Relaxed surfaces of Hf2Ni12P7 (P-6)

Miller indices refer to the conventional cell with roughly a = 8.9 Å, c = 3.5 Å. A slab's termination, or an adsorbate's site, needn't be the most stable one. Unless it was free, the lattice is the bulk crystal's, which may come from another functional.

A (10-10) slab (4 Hf, 24 Ni and 14 P atoms), relaxed in RPBE with the first 21 atoms held:
42
Lattice="3.6058 0 0 0 9.0735 0 0 0 29.5486" pbc="T T F"
P 0 3.143 6.299
Ni 1.803 1.368 6.512
Ni 1.803 7.876 6.849
P 0 0.049 6.867
Ni 0 5.273 7.043
Ni 1.803 3.688 7.67
P 1.803 5.961 8.137
Ni 0 1.925 8.221
Ni 0 7.37 8.477
Ni 1.803 0.158 9.267
P 1.803 2.413 9.536
Hf 0 4.537 9.882
Ni 1.803 6.869 10.317
P 0 8.284 10.516
Ni 0 1.399 10.681
Ni 1.803 2.994 11.685
P 1.803 5.301 11.885
Ni 0 6.798 12.2
Hf 1.803 0 12.501
P 0 2.114 12.81
Ni 0 4.356 12.941
Ni 1.803 5.944 14.106
P 0 7.745 14.172
Ni 1.803 2.965 14.444
Ni 0 0.873 14.626
P 0 4.52 15.127
Ni 1.803 8.283 15.492
Ni 0 6.507 16.023
P 1.803 1.333 16.094
Ni 0 2.73 16.39
Ni 1.803 4.691 16.919
P 1.803 6.983 17.391
Hf 0 9.047 17.785
Ni 1.803 2.247 18.175
P 0 3.75 18.373
Ni 0 6.026 18.485
Ni 1.803 7.5 19.582
P 1.803 0.88 20.014
Ni 0 2.235 19.985
Hf 1.803 4.64 20.083
Ni 0 8.849 20.603
P 0 6.56 20.722

A (10-10) slab (4 Hf, 24 Ni and 14 P atoms), relaxed in RPBE with the first 21 atoms held:
42
Lattice="3.6058 0 0 0 9.0735 0 0 0 29.5486" pbc="T T F"
P 0 6.564 6.324
Ni 0 8.856 6.453
P 1.803 0.887 7.046
Hf 1.803 4.638 6.972
Ni 0 2.242 7.072
Ni 1.803 7.501 7.463
Ni 0 6.021 8.556
P 0 3.753 8.689
Ni 1.803 2.264 8.886
Hf 0 9.061 9.267
P 1.803 6.99 9.648
Ni 1.803 4.712 10.207
Ni 0 2.739 10.681
P 1.803 1.352 10.972
Ni 0 6.515 10.995
Ni 1.803 8.283 11.546
P 0 4.537 11.928
Ni 0 0.877 12.426
Ni 1.803 2.958 12.636
Ni 1.803 5.94 12.941
P 0 7.749 12.871
Ni 0 4.4 14.108
P 0 2.149 14.196
Hf 1.803 0.021 14.54
Ni 0 6.841 14.895
P 1.803 5.329 15.184
Ni 1.803 3.028 15.331
Ni 0 1.449 16.291
P 0 8.317 16.564
Ni 1.803 6.814 16.83
Hf 0 4.526 17.15
P 1.803 2.428 17.479
Ni 1.803 0.17 17.731
Ni 0 7.389 18.606
Ni 0 1.908 18.786
P 1.803 5.965 18.956
Ni 1.803 3.683 19.359
Ni 0 5.259 20.01
P 0 0.071 20.193
Ni 1.803 7.901 20.218
Ni 1.803 1.392 20.521
P 0 3.121 20.725

A (10-10) slab with CO2H added as an adsorbate (1 C, 1 H, 8 Hf, 48 Ni, 2 O and 28 P atoms), relaxed in RPBE with the first 42 atoms held:
88
Lattice="7.2116 0 0 0 9.0735 0 0 0 29.5486" pbc="T T F"
P 0 3.143 6.299
P 3.606 3.143 6.299
Ni 1.803 1.368 6.512
Ni 5.409 1.368 6.512
Ni 1.803 7.876 6.849
Ni 5.409 7.876 6.849
P 0 0.049 6.867
P 3.606 0.049 6.867
Ni 0 5.273 7.043
Ni 3.606 5.273 7.043
Ni 1.803 3.688 7.67
Ni 5.409 3.688 7.67
P 1.803 5.961 8.137
P 5.409 5.961 8.137
Ni 0 1.925 8.221
Ni 3.606 1.925 8.221
Ni 0 7.37 8.477
Ni 3.606 7.37 8.477
Ni 1.803 0.158 9.267
Ni 5.409 0.158 9.267
P 1.803 2.413 9.536
P 5.409 2.413 9.536
Hf 0 4.537 9.882
Hf 3.606 4.537 9.882
Ni 1.803 6.869 10.317
Ni 5.409 6.869 10.317
P 0 8.284 10.516
P 3.606 8.284 10.516
Ni 0 1.399 10.681
Ni 3.606 1.399 10.681
Ni 1.803 2.994 11.685
Ni 5.409 2.994 11.685
P 1.803 5.301 11.885
P 5.409 5.301 11.885
Ni 0 6.798 12.2
Ni 3.606 6.798 12.2
Hf 1.803 0 12.501
Hf 5.409 0 12.501
P 0 2.114 12.81
P 3.606 2.114 12.81
Ni 0 4.356 12.941
Ni 3.606 4.356 12.941
Ni 1.801 5.948 14.099
Ni 5.411 5.952 14.097
P 3.606 7.75 14.172
P -0.001 7.752 14.171
Ni 1.808 2.952 14.435
Ni 5.398 2.951 14.435
Ni 3.607 0.878 14.632
Ni 7.21 0.874 14.629
P 3.604 4.505 15.127
P 7.21 4.521 15.119
Ni 1.804 8.286 15.495
Ni 5.408 8.286 15.498
Ni 3.605 6.501 16.018
Ni 7.209 6.516 16.019
P 1.803 1.336 16.105
P 5.406 1.337 16.109
Ni 3.603 2.724 16.429
Ni 7.208 2.72 16.376
Ni 1.795 4.696 16.832
Ni 5.409 4.696 16.815
P 1.807 6.96 17.375
P 5.402 6.957 17.388
Hf 3.613 9.046 17.752
Hf 7.21 9.035 17.774
Ni 1.752 2.268 18.213
Ni 5.461 2.28 18.228
P 7.205 3.759 18.331
P 3.605 3.744 18.421
Ni 3.601 5.985 18.475
Ni 7.21 5.986 18.47
Ni 1.805 7.5 19.546
Ni 5.412 7.464 19.589
P 5.397 0.795 19.936
Ni 3.602 2.143 19.915
P 1.817 0.803 19.952
Ni 0.029 2.291 20.141
Hf 1.767 4.603 20.168
Hf 5.438 4.595 20.233
Ni 3.608 8.799 20.622
Ni 0 8.856 20.606
P 3.592 6.529 20.697
P 0.026 6.591 20.682
C 7.109 3.385 21.674
O 6.027 3.819 22.217
O 1.102 3.751 22.359
H 0.864 4.365 23.09

A (10-10) slab with CO2H added as an adsorbate (1 C, 1 H, 8 Hf, 48 Ni, 2 O and 28 P atoms), relaxed in RPBE with the first 42 atoms held:
88
Lattice="7.2116 0 0 0 9.0735 0 0 0 29.5486" pbc="T T F"
P 0 3.143 6.299
P 3.606 3.143 6.299
Ni 1.803 1.368 6.512
Ni 5.409 1.368 6.512
Ni 1.803 7.876 6.849
Ni 5.409 7.876 6.849
P 0 0.049 6.867
P 3.606 0.049 6.867
Ni 0 5.273 7.043
Ni 3.606 5.273 7.043
Ni 1.803 3.688 7.67
Ni 5.409 3.688 7.67
P 1.803 5.961 8.137
P 5.409 5.961 8.137
Ni 0 1.925 8.221
Ni 3.606 1.925 8.221
Ni 0 7.37 8.477
Ni 3.606 7.37 8.477
Ni 1.803 0.158 9.267
Ni 5.409 0.158 9.267
P 1.803 2.413 9.536
P 5.409 2.413 9.536
Hf 0 4.537 9.882
Hf 3.606 4.537 9.882
Ni 1.803 6.869 10.317
Ni 5.409 6.869 10.317
P 0 8.284 10.516
P 3.606 8.284 10.516
Ni 0 1.399 10.681
Ni 3.606 1.399 10.681
Ni 1.803 2.994 11.685
Ni 5.409 2.994 11.685
P 1.803 5.301 11.885
P 5.409 5.301 11.885
Ni 0 6.798 12.2
Ni 3.606 6.798 12.2
Hf 1.803 0 12.501
Hf 5.409 0 12.501
P 0 2.114 12.81
P 3.606 2.114 12.81
Ni 0 4.356 12.941
Ni 3.606 4.356 12.941
Ni 5.405 5.943 14.102
Ni 1.807 5.951 14.099
P 0.001 7.751 14.171
P 3.605 7.751 14.172
Ni 1.796 2.952 14.433
Ni 5.409 2.957 14.441
Ni 0.001 0.878 14.629
Ni 3.605 0.875 14.63
P 3.604 4.518 15.122
P 7.208 4.505 15.126
Ni 1.803 8.288 15.499
Ni 5.41 8.288 15.494
Ni 3.608 6.513 16.018
Ni 7.209 6.502 16.012
P 1.8 1.342 16.104
P 5.404 1.336 16.107
Ni 3.6 2.724 16.386
Ni 7.202 2.72 16.419
Ni 1.803 4.69 16.815
Ni 5.401 4.691 16.886
P 1.804 6.961 17.384
P 5.416 6.962 17.373
Hf 3.601 9.037 17.774
Hf 0.007 9.051 17.755
Ni 1.85 2.28 18.226
Ni 5.339 2.253 18.219
P 0.019 3.743 18.398
P 3.589 3.752 18.361
Ni 0.018 6.003 18.462
Ni 3.604 6 18.473
Ni 5.417 7.518 19.535
Ni 1.819 7.462 19.6
P 1.794 0.793 19.908
Ni 7.195 2.163 19.926
P 5.422 0.813 19.968
Hf 5.416 4.643 20.052
Ni 3.66 2.358 20.222
Hf 1.833 4.6 20.238
Ni 0.011 8.809 20.613
Ni 3.602 8.862 20.596
P 7.199 6.541 20.69
P 3.654 6.58 20.694
C 3.194 3.045 21.933
O 2.143 3.744 22.178
H 4.611 2.135 22.778
O 3.859 2.693 23.059

A (10-10) slab with CO2H added as an adsorbate (1 C, 1 H, 8 Hf, 48 Ni, 2 O and 28 P atoms), relaxed in RPBE with the first 42 atoms held:
88
Lattice="7.2116 0 0 0 9.0735 0 0 0 29.5486" pbc="T T F"
P 0 3.143 6.299
P 3.606 3.143 6.299
Ni 1.803 1.368 6.512
Ni 5.409 1.368 6.512
Ni 1.803 7.876 6.849
Ni 5.409 7.876 6.849
P 0 0.049 6.867
P 3.606 0.049 6.867
Ni 0 5.273 7.043
Ni 3.606 5.273 7.043
Ni 1.803 3.688 7.67
Ni 5.409 3.688 7.67
P 1.803 5.961 8.137
P 5.409 5.961 8.137
Ni 0 1.925 8.221
Ni 3.606 1.925 8.221
Ni 0 7.37 8.477
Ni 3.606 7.37 8.477
Ni 1.803 0.158 9.267
Ni 5.409 0.158 9.267
P 1.803 2.413 9.536
P 5.409 2.413 9.536
Hf 0 4.537 9.882
Hf 3.606 4.537 9.882
Ni 1.803 6.869 10.317
Ni 5.409 6.869 10.317
P 0 8.284 10.516
P 3.606 8.284 10.516
Ni 0 1.399 10.681
Ni 3.606 1.399 10.681
Ni 1.803 2.994 11.685
Ni 5.409 2.994 11.685
P 1.803 5.301 11.885
P 5.409 5.301 11.885
Ni 0 6.798 12.2
Ni 3.606 6.798 12.2
Hf 1.803 0 12.501
Hf 5.409 0 12.501
P 0 2.114 12.81
P 3.606 2.114 12.81
Ni 0 4.356 12.941
Ni 3.606 4.356 12.941
Ni 1.804 5.94 14.101
Ni 5.407 5.94 14.101
P 0 7.755 14.168
P 3.605 7.753 14.168
Ni 1.804 2.973 14.459
Ni 5.407 2.973 14.459
Ni 0 0.885 14.635
Ni 3.605 0.882 14.632
P 0 4.511 15.13
P 3.605 4.511 15.129
Ni 1.803 8.288 15.483
Ni 5.408 8.288 15.483
Ni 0 6.508 16.007
Ni 3.605 6.505 16.011
P 1.804 1.337 16.101
P 5.407 1.337 16.101
Ni 0 2.732 16.422
Ni 3.605 2.733 16.416
Ni 1.802 4.693 16.867
Ni 5.409 4.693 16.867
P 1.808 6.964 17.367
P 5.403 6.964 17.367
Hf -0.001 9.031 17.756
Hf 3.605 9.041 17.763
Ni 1.822 2.273 18.183
Ni 5.389 2.273 18.183
P 0 3.756 18.421
P 3.605 3.751 18.432
Ni -0.001 5.999 18.458
Ni 3.605 5.979 18.471
Ni 1.814 7.479 19.55
Ni 5.397 7.479 19.55
Ni -0.001 2.082 19.846
P 1.82 0.81 19.979
P 5.391 0.81 19.979
Ni 3.605 2.162 19.953
Hf 1.758 4.608 20.259
Hf 5.453 4.609 20.258
P 7.211 6.599 20.649
Ni 3.605 8.792 20.627
Ni 7.211 8.812 20.587
P 3.605 6.519 20.694
O 1.139 3.986 22.243
O 6.072 3.986 22.244
C 0 3.849 22.799
H 0 3.584 23.87

A (10-10) slab (8 Hf, 48 Ni and 28 P atoms), relaxed in RPBE with the first 42 atoms held:
84
Lattice="7.2116 0 0 0 9.0735 0 0 0 29.5486" pbc="T T F"
P 0 3.143 6.299
P 3.606 3.143 6.299
Ni 1.803 1.368 6.512
Ni 5.409 1.368 6.512
Ni 1.803 7.876 6.849
Ni 5.409 7.876 6.849
P 0 0.049 6.867
P 3.606 0.049 6.867
Ni 0 5.273 7.043
Ni 3.606 5.273 7.043
Ni 1.803 3.688 7.67
Ni 5.409 3.688 7.67
P 1.803 5.961 8.137
P 5.409 5.961 8.137
Ni 0 1.925 8.221
Ni 3.606 1.925 8.221
Ni 0 7.37 8.477
Ni 3.606 7.37 8.477
Ni 1.803 0.158 9.267
Ni 5.409 0.158 9.267
P 1.803 2.413 9.536
P 5.409 2.413 9.536
Hf 0 4.537 9.882
Hf 3.606 4.537 9.882
Ni 1.803 6.869 10.317
Ni 5.409 6.869 10.317
P 0 8.284 10.516
P 3.606 8.284 10.516
Ni 0 1.399 10.681
Ni 3.606 1.399 10.681
Ni 1.803 2.994 11.685
Ni 5.409 2.994 11.685
P 1.803 5.301 11.885
P 5.409 5.301 11.885
Ni 0 6.798 12.2
Ni 3.606 6.798 12.2
Hf 1.803 0 12.501
Hf 5.409 0 12.501
P 0 2.114 12.81
P 3.606 2.114 12.81
Ni 0 4.356 12.941
Ni 3.606 4.356 12.941
Ni 1.803 5.942 14.107
Ni 5.408 5.942 14.107
P 0 7.748 14.172
P 3.606 7.748 14.172
Ni 1.803 2.97 14.445
Ni 5.409 2.97 14.445
Ni 0 0.875 14.628
Ni 3.606 0.875 14.628
P 0 4.523 15.127
P 3.606 4.523 15.127
Ni 1.803 8.287 15.49
Ni 5.409 8.287 15.49
Ni 0 6.51 16.024
Ni 3.606 6.511 16.024
P 1.803 1.337 16.094
P 5.409 1.337 16.094
Ni 0 2.734 16.391
Ni 3.606 2.734 16.391
Ni 1.803 4.697 16.923
Ni 5.408 4.697 16.923
P 1.803 6.989 17.39
P 5.409 6.989 17.39
Hf 0 9.052 17.784
Hf 3.606 9.052 17.783
Ni 1.803 2.251 18.176
Ni 5.409 2.251 18.176
P 0 3.754 18.374
P 3.606 3.754 18.374
Ni 0 6.033 18.486
Ni 3.606 6.034 18.487
Ni 1.803 7.503 19.584
Ni 5.409 7.503 19.584
P 1.803 0.885 20.015
P 5.409 0.885 20.015
Ni 0 2.239 19.986
Ni 3.606 2.238 19.986
Hf 1.803 4.645 20.083
Hf 5.409 4.645 20.083
Ni 0 8.852 20.603
Ni 3.606 8.852 20.602
P 0 6.565 20.724
P 3.606 6.564 20.724

A (12-31) slab (8 Hf, 48 Ni and 28 P atoms), relaxed in RPBE with the first 42 atoms held:
84
Lattice="9.7637 0 0 -1.5527 11.4858 0 0 0 23.2685" pbc="T T F"
P 6.281 0.576 9.792
P 6.879 5.458 9.912
P 0.698 8.83 9.907
Ni 2.732 4.984 9.991
P 3.894 6.968 10.036
Ni 6.05 3.106 10.065
Ni -0.752 6.739 10.142
Hf 3.329 9.694 10.294
Ni 8.262 1.553 10.436
Ni 8.55 4.121 10.367
Ni 4.248 1.052 10.466
Ni 0.547 11.059 10.455
Ni 8.379 9.345 10.569
Ni 6.11 10.509 10.645
Hf 1.332 2.444 10.676
Ni 6.241 7.751 10.674
Ni 1.848 7.257 10.916
P 3.965 3.328 11.04
P 0.741 5.168 10.951
Ni 5.041 5.353 11.092
P 9.719 0.058 11.184
P 7.613 3.02 12.085
P 8.211 7.902 12.204
P 2.03 11.274 12.2
Ni 4.063 7.428 12.283
P 5.226 9.412 12.328
Ni 7.382 5.55 12.358
Ni 0.58 9.183 12.435
Hf 6.214 0.652 12.586
Ni 3.431 2.017 12.747
Ni -0.17 3.997 12.728
Ni 0.118 6.565 12.66
Ni 5.579 3.496 12.759
Ni 1.5 0.303 12.861
Ni 8.994 1.467 12.938
Hf 2.663 4.888 12.968
Ni 7.573 10.195 12.966
P 2.073 7.612 13.243
Ni 3.18 9.701 13.209
P 5.296 5.772 13.332
Ni 6.372 7.797 13.385
P 1.287 2.502 13.476
P 3.358 9.567 7.466
P -0.651 6.401 7.628
P 5.722 3.325 7.683
P 2.588 4.571 7.699
Ni 1.474 2.561 7.978
Ni 7.652 4.363 8.022
Ni 4.751 0.319 8.096
Ni 7.179 1.714 8.071
Hf 1.97 7.189 8.135
Ni -0.738 8.552 8.202
Ni 1.314 10.083 8.187
Ni 5.348 10.561 8.186
Ni 7.057 6.908 8.301
Ni 4.75 8.118 8.43
P 9.131 2.663 8.511
Ni 4.889 5.329 8.466
P 2.634 0.813 8.572
Ni 0.506 4.792 8.624
Hf -1.552 11.478 8.567
Ni 3.811 2.907 8.71
P 6.878 9.102 8.714
Ni -1.042 8.034 14.531
Ni 3.52 0.109 14.577
P 4.902 2.3 14.624
P 8.971 5.537 14.588
Ni 5.41 9.887 14.565
Hf 7.524 3.207 14.698
P -0.14 10.416 14.69
P 8.158 0.562 14.931
Ni 4.767 4.522 15.048
Ni 6.871 5.992 15.036
Ni 1.265 6.47 14.962
Ni 1.479 8.999 14.954
Ni 0.581 1.058 15.064
Ni 2.852 2.849 15.073
Ni 0.7 4.018 15.079
Hf 4.049 7.378 15.106
Ni 5.978 0.571 15.283
Ni 7.669 10.184 15.536
P 6.639 8.201 15.628
P 3.371 10.044 15.563
P 2.699 5.005 15.807

A (12-31) slab (8 Hf, 48 Ni and 28 P atoms), relaxed in RPBE with the first 42 atoms held:
84
Lattice="9.7637 0 0 -1.5527 11.4858 0 0 0 23.2685" pbc="T T F"
P 3.358 9.567 6.216
P 5.722 3.325 6.433
P 2.588 4.571 6.449
P -0.651 6.401 6.378
Ni 1.474 2.561 6.728
Ni 4.751 0.319 6.846
Ni 7.179 1.714 6.821
Ni 7.652 4.363 6.772
Hf 1.97 7.189 6.885
Ni 1.314 10.083 6.937
Ni 5.348 10.561 6.936
Ni -0.738 8.552 6.952
Ni 7.057 6.908 7.051
Ni 4.889 5.329 7.216
Ni 4.75 8.118 7.18
P 2.634 0.813 7.322
P 9.131 2.663 7.261
Hf -1.552 11.478 7.317
Ni 0.506 4.792 7.374
Ni 3.811 2.907 7.46
P 6.878 9.102 7.464
P 6.281 0.576 8.542
Ni 2.732 4.984 8.741
P 6.879 5.458 8.662
P 0.698 8.83 8.657
Ni 6.05 3.106 8.815
P 3.894 6.968 8.786
Ni -0.752 6.739 8.892
Hf 3.329 9.694 9.044
Ni 8.55 4.121 9.117
Ni 4.248 1.052 9.216
Ni 8.262 1.553 9.186
Ni 0.547 11.059 9.205
Ni 8.379 9.345 9.319
Hf 1.332 2.444 9.426
Ni 6.241 7.751 9.424
Ni 6.11 10.509 9.395
P 0.741 5.168 9.701
Ni 1.848 7.257 9.666
P 3.965 3.328 9.79
Ni 5.041 5.353 9.842
P 9.719 0.058 9.934
P 7.613 3.024 10.812
P 2.036 11.262 10.946
Ni 7.401 5.633 10.989
Ni 4.063 7.445 11.014
P 8.253 7.92 10.957
Ni 0.565 9.141 11.142
P 5.266 9.439 11.077
Hf 6.213 0.667 11.357
Ni 0.124 6.524 11.443
Ni 3.397 2.004 11.474
Ni 5.539 3.47 11.481
Ni -0.172 3.999 11.472
Ni 1.497 0.219 11.604
Ni 7.52 10.161 11.625
Ni 8.937 1.429 11.691
Hf 2.687 4.884 11.708
Ni 3.255 9.701 11.923
P 2.071 7.65 12.001
P 5.379 5.775 12.081
Ni 6.38 7.841 12.075
P 1.264 2.463 12.314
Ni 3.541 0.102 13.307
Ni -1.015 8.066 13.272
Ni 5.422 9.909 13.322
P 4.906 2.299 13.355
Hf 7.513 3.231 13.421
P 8.998 5.545 13.36
P -0.111 10.412 13.477
P 8.149 0.594 13.723
Ni 1.296 6.486 13.719
Ni 1.518 9.015 13.694
Ni 0.578 1.007 13.818
Ni 2.879 2.868 13.819
Ni 0.734 4.045 13.83
Ni 4.805 4.527 13.781
Ni 6.901 6.026 13.762
Hf 4.078 7.384 13.824
Ni 5.974 0.583 14.051
Ni 7.673 10.197 14.247
P 6.652 8.219 14.342
P 3.394 10.051 14.311
P 2.741 5.025 14.543

A (12-31) slab (8 Hf, 48 Ni and 28 P atoms), relaxed in RPBE with the first 42 atoms held:
84
Lattice="9.7637 0 0 -1.5527 11.4858 0 0 0 23.2685" pbc="T T F"
P 2.699 5.005 6.212
P 6.639 8.201 6.391
P 3.371 10.044 6.455
Ni 7.669 10.184 6.483
Ni 5.978 0.571 6.736
Ni 2.852 2.849 6.946
Ni 0.7 4.018 6.939
Hf 4.049 7.378 6.912
Ni 0.581 1.058 6.955
Ni 4.767 4.522 6.971
Ni 6.871 5.992 6.983
P 8.158 0.562 7.087
Ni 1.265 6.47 7.056
Ni 1.479 8.999 7.065
Hf 7.524 3.207 7.321
P -0.14 10.416 7.329
Ni 3.52 0.109 7.442
P 4.902 2.3 7.394
P 8.971 5.537 7.43
Ni -1.042 8.034 7.487
Ni 5.41 9.887 7.453
P 1.287 2.502 8.542
Ni 6.372 7.797 8.634
P 5.296 5.772 8.686
P 2.073 7.612 8.775
Ni 3.18 9.701 8.81
Ni 8.994 1.467 9.081
Hf 2.663 4.888 9.05
Ni 7.573 10.195 9.052
Ni 1.5 0.303 9.158
Ni 3.431 2.017 9.271
Ni 5.579 3.496 9.26
Ni -0.17 3.997 9.29
Hf 6.214 0.652 9.432
Ni 0.118 6.565 9.359
Ni 0.58 9.183 9.584
Ni 7.382 5.55 9.661
Ni 4.063 7.428 9.735
P 5.226 9.412 9.69
P 8.211 7.902 9.814
P 2.03 11.274 9.819
P 7.613 3.02 9.934
P 9.715 0.031 10.791
Ni 5.045 5.36 10.892
P 3.974 3.317 11.01
P 0.727 5.156 11.055
Ni 1.858 7.251 11.109
Hf 1.329 2.424 11.331
Ni 6.157 7.828 11.351
Ni 6.082 10.548 11.356
Ni 4.249 1.089 11.5
Ni 8.333 9.315 11.474
Ni 0.55 11.065 11.537
Ni 8.285 1.553 11.577
Ni 8.57 4.098 11.61
Hf 3.292 9.725 11.734
Ni -0.727 6.71 11.843
Ni 6.076 3.084 11.88
Ni 2.699 4.919 11.996
P 3.909 6.93 11.999
P 6.878 5.495 12.088
P 0.656 8.831 12.122
P 6.308 0.618 12.309
Ni 3.828 2.897 13.317
P 6.856 9.113 13.319
P 2.614 0.812 13.43
Ni 0.5 4.787 13.391
Hf 8.201 11.478 13.431
P 9.143 2.67 13.497
Ni 4.848 5.337 13.535
Ni 4.723 8.134 13.592
Ni 7.041 6.92 13.701
Ni -0.758 8.539 13.826
Ni 1.277 10.088 13.835
Ni 4.721 0.312 13.892
Hf 1.954 7.181 13.864
Ni 5.337 10.571 13.86
Ni 7.202 1.754 13.988
Ni 1.48 2.565 14.035
Ni 7.662 4.386 13.957
P 5.735 3.364 14.318
P 2.589 4.57 14.312
P -0.67 6.388 14.378
P 3.326 9.57 14.548

A (12-31) slab with CO2H added as an adsorbate (1 C, 1 H, 8 Hf, 48 Ni, 2 O and 28 P atoms), relaxed in RPBE with the first 42 atoms held:
88
Lattice="9.7637 0 0 -1.5527 11.4858 0 0 0 23.2685" pbc="T T F"
P 2.699 5.005 6.212
P 6.639 8.201 6.391
P 3.371 10.044 6.455
Ni 7.669 10.184 6.483
Ni 5.978 0.571 6.736
Ni 2.852 2.849 6.946
Ni 0.7 4.018 6.939
Hf 4.049 7.378 6.912
Ni 0.581 1.058 6.955
Ni 4.767 4.522 6.971
Ni 6.871 5.992 6.983
P 8.158 0.562 7.087
Ni 1.265 6.47 7.056
Ni 1.479 8.999 7.065
Hf 7.524 3.207 7.321
P -0.14 10.416 7.329
Ni 3.52 0.109 7.442
P 4.902 2.3 7.394
P 8.971 5.537 7.43
Ni -1.042 8.034 7.487
Ni 5.41 9.887 7.453
P 1.287 2.502 8.542
Ni 6.372 7.797 8.634
P 5.296 5.772 8.686
P 2.073 7.612 8.775
Ni 3.18 9.701 8.81
Ni 8.994 1.467 9.081
Hf 2.663 4.888 9.05
Ni 7.573 10.195 9.052
Ni 1.5 0.303 9.158
Ni 3.431 2.017 9.271
Ni 5.579 3.496 9.26
Ni -0.17 3.997 9.29
Hf 6.214 0.652 9.432
Ni 0.118 6.565 9.359
Ni 0.58 9.183 9.584
Ni 7.382 5.55 9.661
Ni 4.063 7.428 9.735
P 5.226 9.412 9.69
P 8.211 7.902 9.814
P 2.03 11.274 9.819
P 7.613 3.02 9.934
P 9.719 0.025 10.8
Ni 5.052 5.359 10.889
P 3.985 3.314 11.005
P 0.734 5.153 11.049
Ni 1.877 7.235 11.092
Hf 1.326 2.416 11.33
Ni 6.159 7.836 11.342
Ni 6.095 10.557 11.337
Ni 4.231 1.085 11.503
Ni 8.343 9.305 11.505
Ni 8.305 1.554 11.588
Ni 8.574 4.11 11.602
Ni 0.53 11.049 11.562
Hf 3.264 9.715 11.73
Ni 6.095 3.095 11.87
Ni -0.635 6.75 11.902
Ni 2.707 4.905 11.981
P 3.914 6.924 11.99
P 6.883 5.488 12.083
P 0.683 8.825 12.116
P 6.303 0.622 12.299
Ni 3.871 2.91 13.316
P 6.829 9.097 13.274
P 2.663 0.834 13.362
Ni 0.523 4.762 13.377
P 9.167 2.658 13.487
Ni 4.827 5.366 13.537
Ni 4.718 8.124 13.587
Hf 8.203 11.456 13.574
Ni 7.081 6.931 13.665
Hf 1.956 7.152 13.843
Ni 5.329 10.569 13.829
Ni 4.713 0.259 13.873
Ni 7.194 1.792 13.96
Ni 1.518 2.562 14.01
Ni 7.716 4.404 13.968
Ni -0.743 8.571 13.961
Ni 1.176 10.085 13.959
P 5.765 3.424 14.317
P 2.615 4.569 14.314
P -0.657 6.354 14.365
P 3.322 9.559 14.526
C -0.272 9.948 15.407
O -1.113 10.938 15.593
O 0.169 9.381 16.569
H -0.271 9.862 17.305

A (12-31) slab with CO2H added as an adsorbate (1 C, 1 H, 8 Hf, 48 Ni, 2 O and 28 P atoms), relaxed in RPBE with the first 42 atoms held:
88
Lattice="9.7637 0 0 -1.5527 11.4858 0 0 0 23.2685" pbc="T T F"
P 3.358 9.567 6.216
P 5.722 3.325 6.433
P 2.588 4.571 6.449
P -0.651 6.401 6.378
Ni 1.474 2.561 6.728
Ni 4.751 0.319 6.846
Ni 7.179 1.714 6.821
Ni 7.652 4.363 6.772
Hf 1.97 7.189 6.885
Ni 1.314 10.083 6.937
Ni 5.348 10.561 6.936
Ni -0.738 8.552 6.952
Ni 7.057 6.908 7.051
Ni 4.889 5.329 7.216
Ni 4.75 8.118 7.18
P 2.634 0.813 7.322
P 9.131 2.663 7.261
Hf -1.552 11.478 7.317
Ni 0.506 4.792 7.374
Ni 3.811 2.907 7.46
P 6.878 9.102 7.464
P 6.281 0.576 8.542
Ni 2.732 4.984 8.741
P 6.879 5.458 8.662
P 0.698 8.83 8.657
Ni 6.05 3.106 8.815
P 3.894 6.968 8.786
Ni -0.752 6.739 8.892
Hf 3.329 9.694 9.044
Ni 8.55 4.121 9.117
Ni 4.248 1.052 9.216
Ni 8.262 1.553 9.186
Ni 0.547 11.059 9.205
Ni 8.379 9.345 9.319
Hf 1.332 2.444 9.426
Ni 6.241 7.751 9.424
Ni 6.11 10.509 9.395
P 0.741 5.168 9.701
Ni 1.848 7.257 9.666
P 3.965 3.328 9.79
Ni 5.041 5.353 9.842
P 9.719 0.058 9.934
P 7.6 3.027 10.816
P 2.034 11.265 10.945
Ni 4.066 7.46 11.002
P 8.219 7.912 10.951
Ni 0.56 9.152 11.129
P 5.287 9.416 11.087
Ni 7.414 5.48 11.238
Hf 6.211 0.672 11.358
Ni -0.163 3.977 11.444
Ni 0.11 6.539 11.399
Ni 3.4 2.013 11.478
Ni 5.551 3.478 11.518
Ni 1.489 0.225 11.6
Ni 7.506 10.153 11.627
Ni 8.921 1.441 11.689
Hf 2.684 4.885 11.7
Ni 3.263 9.709 11.918
P 2.063 7.664 11.979
P 5.311 5.775 12.083
Ni 6.378 7.764 12.131
P 1.256 2.461 12.313
Ni 3.523 0.102 13.305
P 8.988 5.583 13.26
Ni -1.037 8.03 13.276
Ni 5.416 9.909 13.324
P 4.874 2.301 13.356
P -0.118 10.423 13.475
Hf 7.527 3.198 13.567
P 8.125 0.536 13.66
Ni 1.281 6.503 13.692
Ni 1.498 9.02 13.677
Ni 0.546 1.001 13.807
Ni 2.843 2.868 13.83
Ni 0.704 4.07 13.801
Ni 4.725 4.549 13.788
Hf 4.035 7.414 13.808
Ni 6.875 5.955 13.948
Ni 5.95 0.579 14.039
P 3.374 10.047 14.315
Ni 7.678 10.181 14.253
P 6.633 8.237 14.374
P 2.679 5.034 14.553
C 6.925 4.904 15.539
O 7.411 3.718 15.64
H 6.28 6.346 16.558
O 6.582 5.432 16.731
